Relaxed point defects in Ca5Ni2Sb (I4/mcm)

Each is one defect in a periodic cell, named by the atoms that it adds and removes. Nearby atoms may have rearranged, and its site needn't be the most stable one. Unless it was free, the lattice is the bulk crystal's, which may come from another functional.

One interstitial Cl atom (Ca40ClNi16Sb8, net moment 0.8 μB), relaxed in r2SCAN with the lattice free:
65
Lattice="7.6725 7.6725 0.0001 7.6725 -7.6725 -0.0001 -23.0176 0.0001 -14.8009" pbc="T T T"
Ca -13.938 -2.478 -12.945
Ca -10.142 -1.386 -12.85
Ca -12.846 1.318 -12.85
Ca -9.05 2.41 -12.945
Ca -12.84 -6.361 -12.835
Ca -17.82 -1.38 -12.835
Ca -16.678 2.454 -12.838
Ca -13.982 5.15 -12.838
Sb -11.461 -3.87 -11.11
Sb -7.657 -0.067 -11.109
Sb -15.33 -0.001 -11.109
Sb -11.526 3.802 -11.109
Cl -7.657 3.802 -11.109
Ca -6.31 -5.218 -9.381
Ca -9.005 -2.523 -9.381
Ca -12.84 -1.38 -9.384
Ca -5.173 -1.386 -9.369
Ca -10.148 1.312 -9.384
Ca -2.469 1.318 -9.369
Ca -6.265 2.41 -9.274
Ca -9.05 5.195 -9.274
Ca -3.853 -3.884 -7.361
Ni -6.855 -3.068 -7.391
Ni -3.02 -0.835 -7.382
Ca -7.671 -0.066 -7.361
Ca 0.029 -0.002 -7.361
Ni -4.623 0.767 -7.382
Ni 3.047 0.77 -7.408
Ni -0.787 3 -7.391
Ca -3.789 3.816 -7.361
Ni -3.017 6.834 -7.408
Ni -0.793 -4.678 -7.314
Ni 0.823 -3.062 -7.314
Ca 1.365 -5.22 -5.393
Ca -1.334 -2.521 -5.393
Ca -5.156 -1.369 -5.408
Ca 2.524 -1.362 -5.419
Ca -2.487 1.3 -5.408
Ca 5.179 1.293 -5.419
Ca 1.347 2.47 -5.397
Ca -1.317 5.134 -5.397
Sb 3.851 -3.863 -3.709
Sb 0.022 -0.034 -3.709
Sb 7.68 -0.034 -3.709
Sb 3.851 3.795 -3.709
Ca 6.338 -5.22 -2.026
Ca 1.347 -2.539 -2.021
Ca 9.037 -2.521 -2.026
Ca 5.179 -1.362 -1.999
Ca 2.524 1.293 -1.999
Ca 10.189 1.3 -2.01
Ca 6.356 2.47 -2.021
Ca 5.186 6.304 -2.01
Ni 8.496 -4.679 -0.104
Ca 3.819 -3.857 -0.058
Ni 6.88 -3.062 -0.104
Ca 0.029 -0.066 -0.057
Ca 7.674 -0.002 -0.057
Ca 3.883 3.788 -0.057
Ni 3.047 -0.838 -0.01
Ni 10.723 -0.836 -0.036
Ni 4.656 0.77 -0.01
Ni 12.325 0.767 -0.036
Ni 8.49 3 -0.027
Ni 6.885 4.604 -0.027
